Relaxed structures from a DFT study of iPrOH adsorbed on W(110), with half a layer of O in threefold hollows (2×1)

They can include metastable forms and reference structures, such as a clean host or a free molecule. Learned potentials proposed many of the starting structures, and made any amorphous part.

A slab (C3H8O9W64), relaxed in r2SCAN+rVV10 with the first 32 atoms held:
84
Lattice="10.9511 0 0 -3.6504 10.3248 0 0 0 29" pbc="T T F"
W 0.913 1.291 5
W 3.65 1.291 5
W 6.388 1.291 5
W 9.126 1.291 5
W 0 3.872 5
W 2.738 3.872 5
W 5.476 3.872 5
W 8.213 3.872 5
W -0.913 6.453 5
W 1.825 6.453 5
W 4.563 6.453 5
W 7.301 6.453 5
W -1.825 9.034 5
W 0.913 9.034 5
W 3.65 9.034 5
W 6.388 9.034 5
W 0 0 7.235
W 2.738 0 7.235
W 5.476 0 7.235
W 8.213 0 7.235
W -0.913 2.581 7.235
W 1.825 2.581 7.235
W 4.563 2.581 7.235
W 7.301 2.581 7.235
W -1.825 5.162 7.235
W 0.913 5.162 7.235
W 3.65 5.162 7.235
W 6.388 5.162 7.235
W -2.738 7.744 7.235
W 0 7.744 7.235
W 2.738 7.744 7.235
W 5.476 7.744 7.235
W 6.374 9.057 9.45
W 0.903 1.301 9.494
W 3.631 1.297 9.456
W 6.375 1.301 9.5
W 9.104 1.306 9.462
W -0.01 3.88 9.496
W 2.726 3.889 9.474
W 5.455 3.893 9.507
W 8.192 3.882 9.458
W -0.92 6.462 9.493
W 1.823 6.457 9.471
W 4.555 6.465 9.508
W 7.284 6.467 9.456
W -1.834 9.043 9.497
W 0.896 9.043 9.458
W 3.643 9.047 9.496
W 4.456 2.643 11.647
W 2.648 7.824 11.649
W 5.377 0.077 11.668
W 10.849 0.088 11.657
W 1.826 2.542 11.699
W 7.304 2.56 11.719
W 9.927 2.66 11.665
W 0.899 5.125 11.695
W 6.399 5.142 11.705
W 9.008 5.249 11.655
W 0.022 7.713 11.713
W 5.501 7.737 11.692
W 8.126 7.831 11.653
W -0.895 10.293 11.714
W 4.573 10.307 11.715
W 3.518 5.192 11.805
O 1.335 0.897 12.858
O 6.801 0.906 12.866
O 0.418 3.478 12.86
O 5.884 3.485 12.868
O -0.485 6.055 12.856
O 5.111 6.16 12.892
O -1.398 8.644 12.858
O 4.081 8.649 12.852
O 3.308 4.978 13.991
H 4.077 5.466 14.334
H 2.346 3.228 14.385
C 2.759 4.046 14.981
H 0.891 5.113 15.051
H 4.665 3.067 15.23
C 1.655 4.745 15.737
C 3.894 3.539 15.84
H 2.052 5.585 16.311
H 1.183 4.045 16.429
H 4.344 4.358 16.409
H 3.515 2.807 16.554

A slab (C3H8O9W64), relaxed in r2SCAN+rVV10 with the first 32 atoms held:
84
Lattice="10.9511 0 0 -3.6504 10.3248 0 0 0 29" pbc="T T F"
W 0.913 1.291 5
W 3.65 1.291 5
W 6.388 1.291 5
W 9.126 1.291 5
W 0 3.872 5
W 2.738 3.872 5
W 5.476 3.872 5
W 8.213 3.872 5
W -0.913 6.453 5
W 1.825 6.453 5
W 4.563 6.453 5
W 7.301 6.453 5
W -1.825 9.034 5
W 0.913 9.034 5
W 3.65 9.034 5
W 6.388 9.034 5
W 0 0 7.235
W 2.738 0 7.235
W 5.476 0 7.235
W 8.213 0 7.235
W -0.913 2.581 7.235
W 1.825 2.581 7.235
W 4.563 2.581 7.235
W 7.301 2.581 7.235
W -1.825 5.162 7.235
W 0.913 5.162 7.235
W 3.65 5.162 7.235
W 6.388 5.162 7.235
W -2.738 7.744 7.235
W 0 7.744 7.235
W 2.738 7.744 7.235
W 5.476 7.744 7.235
W 0.902 1.302 9.499
W 3.63 1.3 9.459
W 6.379 1.297 9.494
W 9.109 1.302 9.459
W -0.018 3.891 9.508
W 2.72 3.883 9.459
W 5.465 3.877 9.497
W 8.195 3.886 9.467
W -0.919 6.465 9.506
W 1.809 6.464 9.461
W 4.563 6.457 9.501
W 7.287 6.459 9.47
W -1.83 9.049 9.488
W 3.641 9.042 9.499
W 6.368 9.047 9.453
W 0.898 9.05 9.459
W 8.124 7.869 11.62
W 5.374 0.083 11.662
W 10.854 0.087 11.668
W 7.303 2.541 11.696
W 1.835 2.558 11.717
W 4.458 2.659 11.655
W 9.935 2.667 11.666
W 0.929 5.142 11.716
W 6.406 5.144 11.744
W 9.034 5.213 11.718
W 3.555 5.253 11.662
W 0.015 7.715 11.714
W 5.498 7.721 11.717
W 2.648 7.823 11.661
W -0.9 10.303 11.715
W 4.582 10.295 11.714
O 1.333 0.907 12.866
O 6.817 0.899 12.858
O 0.429 3.486 12.872
O 5.888 3.451 12.861
O -0.447 6.085 12.886
O 4.982 6.071 12.877
O -1.394 8.64 12.862
O 4.078 8.648 12.862
O 7.823 5.33 13.738
H 7.772 6.248 14.053
H 7.796 3.435 14.483
H -0.914 4.38 14.916
C 7.881 4.427 14.929
H 5.761 4.638 15.216
C 9.219 4.604 15.6
C 6.682 4.734 15.79
H -1.611 5.626 15.969
H 6.746 5.746 16.201
H 9.282 3.925 16.453
H 6.649 4.035 16.628

A slab (C3H8O9W64), relaxed in r2SCAN+rVV10 with the first 32 atoms held:
84
Lattice="10.9511 0 0 -3.6504 10.3248 0 0 0 29" pbc="T T F"
W 0.913 1.291 5
W 3.65 1.291 5
W 6.388 1.291 5
W 9.126 1.291 5
W 0 3.872 5
W 2.738 3.872 5
W 5.476 3.872 5
W 8.213 3.872 5
W -0.913 6.453 5
W 1.825 6.453 5
W 4.563 6.453 5
W 7.301 6.453 5
W -1.825 9.034 5
W 0.913 9.034 5
W 3.65 9.034 5
W 6.388 9.034 5
W 0 0 7.235
W 2.738 0 7.235
W 5.476 0 7.235
W 8.213 0 7.235
W -0.913 2.581 7.235
W 1.825 2.581 7.235
W 4.563 2.581 7.235
W 7.301 2.581 7.235
W -1.825 5.162 7.235
W 0.913 5.162 7.235
W 3.65 5.162 7.235
W 6.388 5.162 7.235
W -2.738 7.744 7.235
W 0 7.744 7.235
W 2.738 7.744 7.235
W 5.476 7.744 7.235
W 0.902 1.302 9.499
W 3.63 1.302 9.462
W 6.378 1.297 9.493
W 9.11 1.301 9.458
W -0.019 3.891 9.509
W 2.72 3.883 9.46
W 5.466 3.877 9.5
W 8.196 3.886 9.468
W -0.919 6.465 9.505
W 1.808 6.464 9.46
W 4.562 6.458 9.499
W 7.289 6.459 9.469
W -1.832 9.048 9.491
W 3.64 9.042 9.498
W 6.368 9.047 9.452
W 0.897 9.051 9.458
W 8.119 7.859 11.626
W 5.375 0.084 11.66
W 10.854 0.085 11.667
W 7.302 2.539 11.694
W 1.836 2.559 11.718
W 4.463 2.666 11.661
W 9.935 2.661 11.668
W 0.927 5.14 11.715
W 6.406 5.157 11.744
W 9.028 5.208 11.719
W 3.553 5.25 11.661
W 0.014 7.715 11.711
W 5.493 7.723 11.711
W 2.644 7.824 11.661
W -0.9 10.304 11.715
W 4.582 10.295 11.713
O 1.334 0.907 12.865
O 6.816 0.896 12.856
O 0.425 3.485 12.871
O 5.909 3.457 12.875
O -0.449 6.084 12.886
O 4.976 6.076 12.87
O -1.391 8.645 12.859
O 4.077 8.648 12.862
O 7.86 5.192 13.761
H 7.698 4.295 14.1
H 8.447 7.023 14.433
C 8.089 6.11 14.914
H 6.029 6.762 14.96
H -0.878 5.32 15.195
C 6.779 6.34 15.626
C -1.779 5.508 15.777
H 6.391 5.403 16.035
H 8.83 4.573 16.231
H 6.941 7.03 16.456
H -1.536 6.199 16.585

A slab (C3H8O9W64), relaxed in r2SCAN+rVV10 with the first 32 atoms held:
84
Lattice="10.9511 0 0 -3.6504 10.3248 0 0 0 29" pbc="T T F"
W 0.913 1.291 5
W 3.65 1.291 5
W 6.388 1.291 5
W 9.126 1.291 5
W 0 3.872 5
W 2.738 3.872 5
W 5.476 3.872 5
W 8.213 3.872 5
W -0.913 6.453 5
W 1.825 6.453 5
W 4.563 6.453 5
W 7.301 6.453 5
W -1.825 9.034 5
W 0.913 9.034 5
W 3.65 9.034 5
W 6.388 9.034 5
W 0 0 7.235
W 2.738 0 7.235
W 5.476 0 7.235
W 8.213 0 7.235
W -0.913 2.581 7.235
W 1.825 2.581 7.235
W 4.563 2.581 7.235
W 7.301 2.581 7.235
W -1.825 5.162 7.235
W 0.913 5.162 7.235
W 3.65 5.162 7.235
W 6.388 5.162 7.235
W -2.738 7.744 7.235
W 0 7.744 7.235
W 2.738 7.744 7.235
W 5.476 7.744 7.235
W 0.902 1.302 9.499
W 3.63 1.3 9.46
W 6.378 1.297 9.493
W 9.109 1.302 9.459
W -0.019 3.891 9.509
W 2.721 3.882 9.459
W 5.465 3.876 9.498
W 8.195 3.887 9.469
W -0.92 6.465 9.505
W 1.809 6.464 9.46
W 4.563 6.457 9.499
W 7.286 6.459 9.469
W -1.832 9.047 9.491
W 0.897 9.05 9.459
W 3.641 9.042 9.498
W 6.369 9.047 9.453
W 8.122 7.86 11.628
W 5.375 0.083 11.661
W 10.853 0.088 11.666
W 7.302 2.538 11.697
W 1.836 2.557 11.716
W 4.463 2.664 11.657
W 9.936 2.663 11.671
W 0.932 5.139 11.715
W 9.033 5.226 11.713
W 3.557 5.251 11.659
W 0.017 7.716 11.711
W 5.493 7.723 11.711
W 2.645 7.824 11.66
W -0.9 10.303 11.716
W 4.582 10.295 11.713
W 6.412 5.154 11.752
O 1.336 0.907 12.866
O 6.817 0.894 12.857
O 5.898 3.444 12.876
O 0.426 3.486 12.868
O -0.444 6.08 12.881
O 4.98 6.081 12.874
O -1.392 8.641 12.861
O 4.078 8.648 12.86
O 7.75 5.214 13.749
H 7.694 4.307 14.095
H 7.272 7.095 14.365
C 7.549 6.169 14.881
H -1.311 6.687 14.969
H 5.506 5.522 15.127
C -2.101 6.331 15.626
C 6.407 5.657 15.724
H -1.792 5.381 16.07
H 6.674 4.708 16.199
H -2.244 7.053 16.432
H 6.197 6.377 16.517

A slab (C3H8O9W64), relaxed in r2SCAN+rVV10 with the first 32 atoms held:
84
Lattice="10.9511 0 0 -3.6504 10.3248 0 0 0 29" pbc="T T F"
W 0.913 1.291 5
W 3.65 1.291 5
W 6.388 1.291 5
W 9.126 1.291 5
W 0 3.872 5
W 2.738 3.872 5
W 5.476 3.872 5
W 8.213 3.872 5
W -0.913 6.453 5
W 1.825 6.453 5
W 4.563 6.453 5
W 7.301 6.453 5
W -1.825 9.034 5
W 0.913 9.034 5
W 3.65 9.034 5
W 6.388 9.034 5
W 0 0 7.235
W 2.738 0 7.235
W 5.476 0 7.235
W 8.213 0 7.235
W -0.913 2.581 7.235
W 1.825 2.581 7.235
W 4.563 2.581 7.235
W 7.301 2.581 7.235
W -1.825 5.162 7.235
W 0.913 5.162 7.235
W 3.65 5.162 7.235
W 6.388 5.162 7.235
W -2.738 7.744 7.235
W 0 7.744 7.235
W 2.738 7.744 7.235
W 5.476 7.744 7.235
W 0.902 1.297 9.493
W 3.634 1.301 9.458
W 6.378 1.302 9.5
W 9.106 1.302 9.462
W -0.009 3.877 9.5
W 2.72 3.886 9.467
W 5.457 3.891 9.509
W 8.196 3.883 9.46
W -0.914 6.458 9.499
W 1.813 6.459 9.469
W 4.557 6.465 9.504
W 7.284 6.464 9.46
W -1.836 9.042 9.498
W 0.893 9.047 9.452
W 3.644 9.048 9.491
W 6.372 9.051 9.458
W 2.644 7.859 11.626
W 5.378 0.085 11.667
W 10.85 0.084 11.661
W 1.827 2.538 11.694
W 7.311 2.558 11.718
W 4.46 2.659 11.668
W 9.939 2.666 11.661
W 6.402 5.14 11.716
W 0.93 5.157 11.743
W 3.552 5.208 11.718
W 9.028 5.25 11.661
W 0.017 7.723 11.711
W 5.489 7.714 11.711
W 8.12 7.824 11.661
W -0.894 10.295 11.713
W 4.576 10.304 11.716
O 1.341 0.895 12.856
O 6.81 0.907 12.865
O 0.434 3.457 12.875
O 5.899 3.485 12.871
O -0.5 6.076 12.87
O 5.027 6.084 12.886
O -1.399 8.648 12.861
O 4.084 8.645 12.859
O 2.387 5.188 13.759
H 2.233 4.287 14.093
H 3.009 7.004 14.443
C 2.632 6.095 14.917
H 0.587 6.784 14.957
H 4.601 5.268 15.196
C 1.324 6.343 15.626
C 3.701 5.465 15.777
H 0.916 5.412 16.026
H 3.34 4.531 16.219
H 1.495 7.026 16.46
H 3.954 6.143 16.594

A slab (C3H8O9W64), relaxed in rev-vdW-DF2 with the first 32 atoms held:
84
Lattice="10.9873 0 0 -3.6624 10.3589 0 0 0 29.0957" pbc="T T F"
W 0.916 1.295 5.017
W 3.662 1.295 5.017
W 6.409 1.295 5.017
W 9.156 1.295 5.017
W 0 3.885 5.017
W 2.747 3.885 5.017
W 5.494 3.885 5.017
W 8.24 3.885 5.017
W -0.916 6.474 5.017
W 1.831 6.474 5.017
W 4.578 6.474 5.017
W 7.325 6.474 5.017
W -1.831 9.064 5.017
W 0.916 9.064 5.017
W 3.662 9.064 5.017
W 6.409 9.064 5.017
W 0 0 7.259
W 2.747 0 7.259
W 5.494 0 7.259
W 8.24 0 7.259
W -0.916 2.59 7.259
W 1.831 2.59 7.259
W 4.578 2.59 7.259
W 7.325 2.59 7.259
W -1.831 5.179 7.259
W 0.916 5.179 7.259
W 3.662 5.179 7.259
W 6.409 5.179 7.259
W -2.747 7.77 7.259
W 0 7.77 7.259
W 2.747 7.77 7.259
W 5.494 7.77 7.259
W 0.905 1.305 9.523
W 3.642 1.302 9.485
W 6.395 1.305 9.529
W 9.133 1.311 9.49
W -0.011 3.892 9.524
W 2.734 3.903 9.502
W 5.473 3.906 9.535
W 8.218 3.896 9.487
W -0.924 6.483 9.522
W 1.828 6.479 9.499
W 4.568 6.485 9.538
W 7.306 6.49 9.485
W -1.841 9.073 9.526
W 0.898 9.075 9.486
W 3.654 9.076 9.526
W 6.394 9.088 9.478
W 5.39 0.085 11.705
W 10.88 0.094 11.695
W 1.826 2.555 11.733
W 4.465 2.658 11.684
W 9.955 2.675 11.701
W 0.895 5.145 11.725
W 6.413 5.162 11.738
W 9.033 5.273 11.695
W 0.017 7.743 11.745
W 5.514 7.768 11.725
W 2.652 7.855 11.686
W 8.148 7.865 11.69
W -0.904 10.332 11.746
W 4.582 10.346 11.747
W 7.322 2.573 11.75
W 3.52 5.213 11.839
O 1.342 0.903 12.904
O 6.826 0.913 12.91
O 0.419 3.493 12.904
O 5.908 3.5 12.913
O -0.486 6.08 12.901
O 5.128 6.183 12.935
O -1.4 8.677 12.902
O 4.096 8.682 12.896
O 3.289 5.034 14.043
H 2.407 3.228 14.441
H 4.083 5.524 14.362
C 2.794 4.067 15.041
H 0.873 5.061 15.144
H 4.757 3.168 15.26
C 1.666 4.713 15.82
C 3.964 3.602 15.885
H 2.037 5.566 16.408
H 1.227 3.979 16.512
H 4.385 4.44 16.465
H 3.624 2.839 16.6

A slab (C3H8O9W64), relaxed in vdW-DF2 with the first 32 atoms held:
84
Lattice="11.2424 0 0 -3.7475 10.5994 0 0 0 29.7714" pbc="T T F"
W 0.937 1.325 5.133
W 3.747 1.325 5.133
W 6.558 1.325 5.133
W 9.369 1.325 5.133
W 0 3.975 5.133
W 2.811 3.975 5.133
W 5.622 3.975 5.133
W 8.431 3.975 5.133
W -0.937 6.625 5.133
W 1.873 6.625 5.133
W 4.684 6.625 5.133
W 7.495 6.625 5.133
W -1.874 9.274 5.133
W 0.937 9.274 5.133
W 3.747 9.274 5.133
W 6.558 9.274 5.133
W 0 0 7.428
W 2.811 0 7.428
W 5.622 0 7.428
W 8.431 0 7.428
W -0.937 2.65 7.428
W 1.873 2.65 7.428
W 4.684 2.65 7.428
W 7.495 2.65 7.428
W -1.874 5.299 7.428
W 0.937 5.299 7.428
W 3.747 5.299 7.428
W 6.558 5.299 7.428
W -2.811 7.95 7.428
W 0 7.95 7.428
W 2.811 7.95 7.428
W 5.622 7.95 7.428
W 0.928 1.335 9.748
W 3.728 1.333 9.707
W 9.346 1.342 9.712
W -0.009 3.983 9.749
W 2.798 3.994 9.724
W 8.409 3.987 9.709
W -0.944 6.634 9.747
W 1.871 6.631 9.72
W 7.477 6.64 9.707
W 0.919 9.286 9.708
W 6.542 9.299 9.7
W 6.546 1.335 9.754
W 5.602 3.997 9.761
W 4.676 6.634 9.765
W -1.881 9.284 9.751
W 3.742 9.287 9.751
W 5.506 0.086 11.979
W 11.124 0.095 11.969
W 1.886 2.604 12.008
W 7.51 2.622 12.029
W 4.559 2.72 11.959
W 10.177 2.735 11.976
W 0.931 5.255 11.999
W 6.583 5.271 12.016
W 9.234 5.393 11.969
W 0.035 7.914 12.022
W 5.66 7.936 12.004
W 2.703 8.04 11.96
W 8.329 8.047 11.963
W -0.906 10.562 12.025
W 4.708 10.575 12.026
W 3.588 5.332 12.108
O 1.377 0.912 13.183
O 6.988 0.92 13.19
O 0.436 3.561 13.185
O 6.049 3.569 13.193
O -0.491 6.208 13.18
O 5.251 6.311 13.211
O -1.428 8.866 13.182
O 4.194 8.87 13.177
O 3.339 5.191 14.412
H 4.126 5.674 14.738
H 2.367 3.437 14.879
C 2.807 4.248 15.458
H 0.936 5.336 15.585
H 4.729 3.255 15.658
C 1.722 4.974 16.249
C 3.979 3.732 16.291
H 4.452 4.548 16.845
H 2.141 5.821 16.798
H 3.617 2.999 17.015
H 1.271 4.285 16.968
